Relaxed structures: amorphous Si75Al25 oxynitride with 20% N

A learned potential made each cell by melting and quenching, and DFT then relaxed it at 0 K.

A cell of the glass, with its volume free (Al9N13O50Si28), relaxed in r2SCAN+rVV10:
100
Lattice="11.1544 0 0 0 11.1544 0 0 0 11.1544" pbc="T T T"
O 6.098 6.401 0.257
O 1.603 6.518 0.348
O 4.445 2.761 0.596
Si 9.605 1.173 1.096
Al 4.21 1.121 1.186
O 10.753 4.962 1.167
O 11.088 0.514 1.346
Al 9.845 6.508 1.374
O 2.237 8.881 1.351
Si 6.915 10.976 1.448
O 2.631 0.785 1.727
O 1.021 2.893 1.697
Si 6.795 6.657 1.673
Si 1.328 7.523 1.677
O 8.424 0.278 1.761
O 10.901 7.811 1.763
O 9.559 2.618 1.862
O 5.692 0.712 1.96
O 6.634 9.45 1.962
Si 1.173 1.293 2.061
Si 10.787 3.629 2.102
N 8.284 6.164 2.184
O 1.573 6.64 3.037
N 6.09 7.139 3.106
Si 6.197 8.808 3.389
O 0.88 1.226 3.621
O 10.629 4.109 3.618
Al 7.489 6.155 3.99
O 4.839 9.388 4.024
O 7.423 9.221 4.404
Si 2.061 6.289 4.564
O 3.356 7.319 4.556
O 2.136 4.635 4.696
N 6.81 4.716 4.806
Si 1.017 1.226 5.2
O 4.214 3.473 5.163
Si 10.339 3.716 5.155
Si 3.845 8.727 5.15
O 8.432 7.042 5.328
O 2.885 10.001 5.544
N 8.833 2.934 5.621
O 0.497 10.917 5.644
N 2.598 1.604 5.749
Si 5.414 4.354 5.711
Si 8.197 8.656 5.7
Si 2.71 3.455 5.808
N 0.039 2.414 5.867
O 10.523 5.12 5.909
O 9.716 9.152 5.935
O 1.388 6.778 5.969
Si 7.602 3.936 6.165
Si 3.327 0.176 6.416
O 4.785 5.668 6.431
Al 9.334 6.085 6.65
N 4.686 8.382 6.607
Si 10.512 10.369 6.623
O 4.989 11.092 6.559
Si 9.732 2.024 6.765
O 6.199 3.354 6.784
O 9.457 0.421 6.876
N 7.251 8.988 7.067
O 8.098 5.052 7.195
Si 5.629 9.71 7.15
N 2.237 4.095 7.305
Al 1.778 5.887 7.403
Si 4.705 6.892 7.465
O 0.158 9.965 7.983
N 2.795 0.041 8.112
O 9.714 6.963 8.08
O 9.663 2.683 8.207
O 3.261 6.666 8.203
N 5.975 6.878 8.656
Si 6.916 8.361 8.666
Si 1.214 10.85 8.844
N 5.767 9.6 8.875
Al 1.94 3.73 9.037
O 1.15 5.949 9.104
O 5.294 1.03 9.158
O 0.693 1.176 9.18
Si 3.674 0.872 9.302
O 3.275 2.487 9.51
Si 9.025 6.8 9.504
Al 10.532 2.246 9.613
O 8.114 8.158 9.738
O 7.999 5.558 9.836
O 5.583 4.327 9.865
Si 6.394 5.736 9.87
O 0.433 3.688 10.019
Al 2.675 6.619 9.962
Si 5.603 10.794 9.994
O 3.088 4.762 10.225
O 1.507 10.001 10.201
Si 4.243 3.618 10.444
O 3.446 8.155 10.356
O 9.442 1.487 10.701
Al 0.346 5.403 10.665
O 10.1 6.601 10.694
N 3.955 10.926 10.782
Si 2.791 9.456 11.038
O 6.84 10.849 10.98

A cell of the glass, with its volume free (Al10N12O51Si27), relaxed in r2SCAN+rVV10:
100
Lattice="11.0628 0 0 0 11.0628 0 0 0 11.0628" pbc="T T T"
O 10.03 3.788 0.008
O 2.538 8.242 0.03
O 0.579 10.246 0.065
Al 5.823 5.148 0.157
Si 3.93 0.682 0.324
O 7.557 4.446 0.289
Si 8.216 5.947 0.358
N 6.776 6.779 0.425
O 9.135 10.945 0.434
O 0.731 2.21 0.627
Si 3.899 8.813 0.686
Al 8.322 2.997 0.911
N 9.903 8.306 0.855
Si 10.354 9.951 0.95
N 3.883 10.382 1.332
Si 10.849 3.296 1.413
O 9.211 5.899 1.635
O 4.053 1.763 1.672
O 5.137 4.933 1.812
O 6.945 2.346 1.936
O 4.344 7.825 1.882
Al 5.241 3.087 1.958
O 9.547 2.704 2.142
O 0.621 4.439 2.16
Si 9.624 7.361 2.255
O 10.674 10.392 2.47
O 2.435 6.233 2.559
Al 4.247 0.321 2.831
O 8.24 0.162 2.91
Si 0.993 5.744 3.066
O 8.323 7.77 3.143
N 10.967 7.081 3.241
Si 3.507 7.299 3.152
Si 7.214 1.326 3.254
O 5.77 0.694 3.513
Si 5.491 5.232 3.462
Si 9.64 10.825 3.627
O 7.09 5.52 3.703
N 5.266 3.573 3.814
O 2.748 8.602 3.828
N 4.598 6.508 4.189
O 3.376 0.188 4.423
O 10.137 1.058 4.435
Si 7.831 6.817 4.376
O 9.45 9.598 4.594
N 7.657 2.252 4.662
O 1.949 2.783 4.818
N 0.893 5.434 4.761
Si 10.802 6.711 4.934
Si 3.281 9.626 4.992
Si 6.16 2.999 5.115
O 10.337 3.459 5.181
O 9.207 6.437 5.208
Si 9.326 2.187 5.289
Si 0.855 3.85 5.414
O 6.783 7.474 5.376
O 4.714 9.007 5.377
Al 3.086 1.69 5.606
Si 5.171 7.412 5.646
O 4.875 2.165 6.051
O 0.073 7.904 6.073
Al 9.727 9.092 6.156
O 2.264 9.87 6.164
O 6.329 3.982 6.435
O 9.303 1.759 6.828
O 1.201 4.072 6.988
N 4.643 6.842 7.075
O 8.35 8.802 7.064
Al 1.084 9.117 7.114
O 10.756 10.242 7.096
O 2.644 1.89 7.299
Si 5.195 3.241 7.379
Al 9.885 0.524 7.844
Si 2.333 3.364 7.936
N 3.902 4.179 7.964
Si 4.152 5.924 8.301
O 6.002 2.451 8.55
O 1.69 8.645 8.605
Si 8.318 9.182 8.605
N 8.399 10.871 8.791
O 2.83 6.331 9.169
O 7.093 8.346 9.227
O 9.751 8.654 9.258
O 1.58 3.376 9.358
N 10.494 1.305 9.505
O 5.323 6.056 9.625
Si 1.951 7.565 9.743
Al 0.041 2.994 9.946
Si 8.931 0.657 10.108
Si 6.118 2.132 10.114
O 9.116 6.308 10.137
O 0.533 6.913 10.194
Si 6.099 7.567 10.191
O 2.715 0.884 10.389
Si 10.136 7.553 10.359
O 7.798 1.924 10.505
O 4.968 8.654 10.535
O 5.354 0.803 10.575
Al 1.013 0.752 10.652
O 5.427 3.333 11.005

A cell of the glass, with its volume free (Al9N13O52Si29), relaxed in r2SCAN+rVV10:
103
Lattice="11.4261 0 0 0 11.4261 0 0 0 11.4261" pbc="T T T"
Al 8.031 10.87 0.002
O 9.282 4.541 0.094
O 9.44 9.848 0.083
N 0.885 9.965 0.15
O 4.286 8.655 0.211
Si 4.888 10.179 0.347
O 1.862 1.267 0.556
O 1.298 7.325 0.688
Si 1.961 11.109 0.78
Si 10.768 9.903 0.967
O 4.238 5.097 1.607
Al 9.547 5.288 1.592
O 7.982 11.296 1.777
O 10.823 8.527 1.885
N 5.052 10.757 1.919
O 10.842 11.208 1.914
O 8.587 6.659 2.029
Si 0.501 7.385 2.129
O 11.161 5.898 2.312
O 2.346 10.718 2.307
O 9.841 3.864 2.671
O 1.756 4.196 2.728
Si 3.337 4.249 2.738
O 3.933 2.733 2.847
Si 5.179 5.796 2.773
Al 6.571 11.176 2.757
N 5.867 7.371 2.884
Al 9.433 11.365 2.863
Si 3.797 10.652 3.029
N 6.755 5.048 3.135
Si 7.466 6.684 3.141
Al 0.136 4.349 3.232
O 6.243 1.273 3.469
O 1.36 7.626 3.483
O 9.309 1.377 3.785
N 3.892 9.16 3.794
O 9.223 9.892 3.782
Si 4.838 1.887 3.921
Si 9.552 2.914 4.028
N 4.013 5.326 3.988
O 6.659 9.738 4.004
Si 5.393 8.532 4.096
N 3.822 0.472 4.314
Si 6.826 4.038 4.502
Al 2.348 8.622 4.489
N 11.012 3.355 4.74
N 7.932 7.432 4.683
Si 8.164 9.207 4.723
O 8.287 3.548 4.853
N 5.441 3.14 4.965
O 1.585 10.29 4.985
O 1.654 1.774 5.119
Si 2.377 0.341 5.195
Si 4.631 4.6 5.374
O 6.217 5.301 5.655
N 5.483 7.987 5.717
Si 0.531 2.696 5.946
Si 6.774 6.934 5.911
O 8.355 9.832 6.199
O 2.757 8.478 6.322
O 3.539 4.369 6.443
O 1.057 4.026 6.739
Al 1.609 9.719 6.781
O 2.336 11.409 6.924
O 0.307 1.631 7.227
Al 4.341 8.067 7.182
O 7.327 6.791 7.366
Si 2.452 3.968 7.531
O 0.268 9.116 7.567
Si 8.366 10.611 7.644
O 8.529 0.808 7.697
O 4.347 6.415 7.656
O 2.784 2.408 7.807
Si 1.724 1.201 7.952
O 9.625 7.413 8.229
O 6.891 10.301 8.211
Si 10.535 8.7 8.615
O 9.53 9.98 8.58
Si 8.145 6.982 8.738
O 2.603 4.874 8.839
O 6.463 1.977 8.895
N 4.771 8.82 8.883
O 5.144 4.277 8.959
Si 4.127 5.521 8.963
Si 8.064 1.627 9.065
O 8.821 3.073 9.256
O 1.871 0.694 9.42
Si 6.314 9.367 9.402
O 8.107 5.592 9.498
O 7.392 8.127 9.59
Si 5.66 3.019 9.857
O 2.355 8.28 9.86
O 11.206 8.211 10.008
Si 3.939 8.046 10.168
Si 8.286 4.208 10.313
O 4.213 6.445 10.279
O 8.344 0.756 10.366
O 4.384 2.301 10.533
Al 3.015 1.283 10.651
O 6.813 3.668 10.842
Si 1.124 8.42 10.887
N 6.323 10.232 10.894
O 3.48 11.015 11.263

A cell of the glass, with its volume free (Al9N13O50Si28), relaxed in r2SCAN+rVV10:
100
Lattice="10.9455 0 0 0 10.9455 0 0 0 10.9455" pbc="T T T"
Si 2.173 2.253 0.309
Si 5.771 5.248 0.261
Si 7.958 7.163 0.25
O 0.019 9.163 0.33
O 7.361 8.672 0.445
O 6.746 4.003 0.544
O 3.626 1.563 0.585
N 5.737 0.029 0.833
Si 6.198 9.415 1.242
N 2.087 8.536 1.386
O 4.87 8.548 1.495
O 1.265 2.42 1.654
O 5.445 5.91 1.684
O 8.411 6.559 1.652
Si 0.48 9.113 1.928
O 7.448 1.732 2.12
Al 7.328 3.448 2.07
Si 3.459 8.898 2.24
Si 6.288 0.698 2.304
O 3.391 10.473 2.63
O 0.492 10.599 2.575
O 6.865 10.048 2.705
O 8.733 3.884 2.929
O 3.031 5.463 2.893
Al 4.756 5.158 3.041
Al 9.304 7.037 3.074
N 10.724 8.133 3.066
O 5.874 3.799 3.247
Si 1.098 2.543 3.299
N 5.158 1.292 3.452
Si 3.599 0.702 3.697
O 3.514 8.106 3.673
O 2.557 1.934 3.795
N 0.449 4.021 3.909
O 10.943 1.581 4.036
Si 2.974 6.602 4.042
O 8.054 7.851 4.105
Si 10.858 10.904 4.095
Si 9.636 4.091 4.199
Al 7.825 9.586 4.202
O 9.312 10.484 4.304
Si 5.668 2.62 4.41
N 9.761 5.802 4.55
O 4.442 5.91 4.721
Al 0.459 8.31 4.817
Si 0.53 5.426 4.936
N 1.556 6.768 4.877
O 7.107 2.187 4.97
N 1.015 10.09 5.224
O 3.642 10.902 5.184
O 6.953 5.736 5.346
Al 8.417 6.745 5.527
N 6.606 10.087 5.499
O 4.781 3.217 5.596
O 9.158 3.455 5.666
Si 5.578 6.343 5.877
O 10.011 8.125 5.892
Al 4.85 9.532 5.962
O 5.307 7.872 6.06
Si 7.941 2.601 6.285
Si 2.314 10.563 6.266
O 0.633 4.884 6.445
O 8.569 1.079 6.754
Si 7.368 10.601 6.838
N 3.381 9.552 7.139
O 1.992 0.909 7.234
Al 5.187 3.704 7.245
O 8.197 7.214 7.232
O 5.291 5.593 7.353
Si 9.372 8.324 7.381
N 6.897 2.988 7.597
N 8.637 9.837 7.746
O 6.315 0.34 7.874
Si 0.811 4.582 7.992
O 0.683 2.988 8.202
Si 9.212 0.414 8.254
O 3.927 3.271 8.349
O 10.753 0.511 8.447
O 10.605 7.978 8.377
Si 1.116 1.471 8.478
O 2.223 5.176 8.527
Si 6.782 1.695 8.728
O 10.537 5.293 8.794
Si 3.649 9.297 8.793
Al 5.338 6.541 8.965
O 4.781 8.151 8.978
O 8.286 1.252 9.292
Si 3.319 4.334 9.417
Si 10.543 6.761 9.458
O 2.246 8.935 9.539
O 4.14 10.639 9.609
O 5.687 1.86 9.88
O 1.583 1.349 10.025
N 4.571 5.276 10.028
O 9.143 7.046 10.165
O 6.703 6.416 10.362
O 0.887 6.882 10.42
Si 4.735 0.768 10.636
O 2.463 3.716 10.654
Si 1.41 8.381 10.779

A cell of the glass, with its volume free (Al10N12O51Si27), relaxed in r2SCAN+rVV10:
100
Lattice="10.8794 0 0 0 10.8794 0 0 0 10.8794" pbc="T T T"
N 3.205 7.233 0.104
N 10.017 2.89 0.219
O 1.661 3.849 0.239
O 10.755 9.505 0.237
O 0.494 6.955 0.401
O 7.696 1.105 0.495
O 4.882 1.063 0.688
N 4.818 4.817 0.727
O 2.366 0.026 0.798
O 7.042 8.669 1.029
Si 4.166 6.338 1.146
Si 1.875 7.338 1.171
Si 0.999 10.124 1.263
Si 6.343 1.19 1.401
O 9.454 4.986 1.762
O 6.386 2.761 1.915
Si 10.095 3.47 1.864
Al 2.288 4.202 1.863
O 1.613 8.749 1.953
O 5.132 7.229 2.06
O 0.151 0.291 2.167
Si 5.242 3.955 2.152
N 2.634 6.117 2.243
Si 6.553 7.908 2.347
O 7.679 6.777 2.645
O 0.704 3.72 2.691
O 6.51 0.385 2.763
N 9.205 2.417 2.798
N 3.727 3.461 2.824
Si 8.989 5.937 2.991
Si 9.962 0.937 3.251
Al 7.672 3.386 3.437
N 6.178 4.597 3.39
O 10.096 6.994 3.536
O 6.363 8.96 3.528
O 8.845 10.7 3.575
Si 7.272 10.301 3.898
Si 2.837 6.381 4.025
O 8.784 4.792 4.159
Si 3.836 2.983 4.442
O 0.151 1.316 4.472
Al 0.975 3.785 4.528
O 4.393 6.369 4.458
O 2.078 5.107 4.605
O 2.284 7.792 4.563
O 4.77 1.742 4.849
O 2.282 2.471 4.757
Si 5.635 5.367 4.772
O 8.278 8.647 4.838
O 2.109 10.45 4.758
O 7.352 2.612 4.917
Si 9.712 7.901 4.856
O 10.871 8.967 5.027
Si 1.529 0.999 5.284
Si 1.583 9.013 5.335
N 6.736 0.061 5.415
Si 6.262 1.664 5.533
O 4.624 4.113 5.601
N 6.814 5.833 5.815
O 0.049 3.977 5.923
Al 8.542 5.118 5.956
O 9.249 6.825 6.042
Al 7.434 7.499 5.961
O 1.794 1.08 6.83
O 9.941 1.724 6.759
O 6.519 8.595 6.839
O 1.634 8.923 6.941
Si 6.973 10.134 6.881
O 6.091 2.441 7.081
Si 10.256 3.229 7.206
Si 4.865 3.618 7.276
N 8.808 4.101 7.415
O 8.458 10.25 7.403
O 3.414 3.155 7.585
Al 9.53 0.568 7.945
O 5.812 10.711 7.931
Al 2.202 2.069 8.194
Al 7.493 3.251 8.3
Si 0.885 9.31 8.348
O 5.638 4.516 8.361
O 4.568 8.176 8.448
O 0.081 10.673 8.467
N 0.606 3.094 8.559
O 10.81 8.059 8.845
Si 5.512 9.413 8.852
O 8.602 1.713 8.992
O 6.945 9.008 9.464
O 2.034 9.332 9.453
O 3.027 1.357 9.565
Al 3.415 8.409 9.683
N 7.306 3.549 10.117
Al 6.076 4.866 10.142
O 4.444 9.939 10.127
Si 0.477 3.327 10.174
O 6.538 6.532 10.325
Si 10.462 8.039 10.43
Si 8.372 2.328 10.506
Si 7.373 7.877 10.52
O 8.947 7.56 10.557
Si 3.629 0.421 10.706
